Relaxed surfaces of InCuTiTe3 (P21/m)

Miller indices refer to the conventional cell with roughly a = 8.7 Å, b = 4.0 Å, c = 10.7 Å, beta = 119.5°. A slab's termination, or an adsorbate's site, needn't be the most stable one. Unless it was free, the lattice is the bulk crystal's, which may come from another functional.

A (100) slab (4 Cu, 4 In, 12 Te and 4 Ti atoms), relaxed in r2SCAN:
24
Lattice="3.9887 0 0 0 10.6585 0 0 0 29.7563" pbc="T T F"
In 2.992 5.757 7.827
Te 0.997 8.006 9.037
Te 0.997 3.885 9.531
Te 2.992 0.586 9.708
Cu 0.997 6.195 10.891
Ti 2.992 8.661 10.898
Cu 2.992 4.326 11.174
Ti 0.997 1.772 11.27
Te 0.997 9.879 12.497
Te 2.992 6.543 12.585
Te 2.992 2.574 13.09
In 0.997 4.705 14.684
In 2.992 10.256 15.072
Te 0.997 1.729 16.667
Te 0.997 8.418 17.172
Te 2.992 5.082 17.259
Ti 2.992 2.53 18.486
Cu 0.997 10.635 18.583
Ti 0.997 6.3 18.858
Cu 2.992 8.766 18.865
Te 0.997 3.717 20.049
Te 2.992 0.418 20.225
Te 2.992 6.955 20.719
In 0.997 9.204 21.93

A (101) slab (6 Cu, 6 In, 18 Te and 6 Ti atoms), relaxed in r2SCAN:
36
Lattice="3.9887 0 0 0 16.7846 0 0 0 31.4646" pbc="T T F"
In 2.992 4.006 7.794
Te 0.997 6.615 7.965
Ti 2.992 7.871 9.5
Te 0.997 9.768 9.81
Te 0.997 2.968 10.111
Cu 0.997 5.622 10.379
Cu 2.992 4.041 11.418
Te 2.992 16.77 11.727
Te 2.992 6.645 11.805
In 2.992 10.782 12.293
Ti 0.997 1.738 12.59
Te 0.997 13.498 12.647
Te 2.992 3.259 13.893
Ti 2.992 14.929 13.945
In 0.997 5.828 14.61
Te 0.997 16.777 14.803
Te 0.997 10.166 15.017
Cu 0.997 12.816 15.136
Cu 2.992 11.253 16.329
Te 2.992 13.903 16.447
Te 2.992 7.292 16.662
In 2.992 1.456 16.854
Ti 0.997 9.139 17.519
Te 0.997 4.025 17.571
Te 2.992 10.571 18.818
Ti 2.992 5.546 18.875
In 0.997 13.286 19.171
Te 0.997 0.639 19.659
Te 0.997 7.298 19.738
Cu 0.997 3.244 20.047
Cu 2.992 1.662 21.085
Te 2.992 4.316 21.353
Te 2.992 14.301 21.655
Ti 0.997 16.198 21.964
Te 2.992 0.669 23.5
In 0.997 3.278 23.671

A (001) slab (4 Cu, 4 In, 12 Te and 4 Ti atoms), relaxed in r2SCAN:
24
Lattice="3.9887 0 0 0 8.7408 0 0 0 30.7994" pbc="T T F"
Te 0.997 5.939 6.969
Te 0.997 2.282 7.38
Ti 2.992 4.165 7.84
In 2.992 8.136 8.364
Cu 0.997 2.965 9.863
Te 2.992 4.602 10.424
Te 0.997 0.638 11.126
Cu 2.992 2.24 11.647
In 0.997 5.633 13.115
Ti 0.997 1.177 13.757
Te 2.992 3.092 14.093
Te 2.992 7.924 14.176
Te 0.997 0.817 16.623
Te 0.997 5.649 16.706
Ti 2.992 7.564 17.042
In 2.992 3.108 17.685
Cu 0.997 6.501 19.152
Te 2.992 8.103 19.674
Te 0.997 4.139 20.375
Cu 2.992 5.776 20.936
In 0.997 0.605 22.436
Ti 0.997 4.575 22.959
Te 2.992 6.459 23.419
Te 2.992 2.802 23.83

A (10-1) slab (4 Cu, 4 In, 12 Te and 4 Ti atoms), relaxed in r2SCAN:
24
Lattice="3.9887 0 0 0 9.914 0 0 0 35.2485" pbc="T T F"
In 0.997 3.412 8.403
Te 2.992 1.076 9.114
Ti 0.997 1.247 11.135
Te 0.997 3.82 11.614
Te 2.992 0.137 12.688
Cu 2.992 2.714 12.897
Cu 0.997 4.14 14.278
Te 0.997 6.702 14.252
In 0.997 0.11 15.484
Te 2.992 3.064 15.527
Ti 2.992 5.763 15.911
Te 2.992 8.275 17.291
Te 0.997 5.392 17.957
Ti 0.997 7.904 19.337
Te 0.997 0.689 19.722
In 2.992 3.643 19.765
Te 2.992 6.964 20.997
Cu 2.992 9.526 20.971
Cu 0.997 1.038 22.351
Te 0.997 3.615 22.561
Te 2.992 9.846 23.634
Ti 2.992 2.505 24.113
Te 0.997 2.677 26.135
In 2.992 0.341 26.846
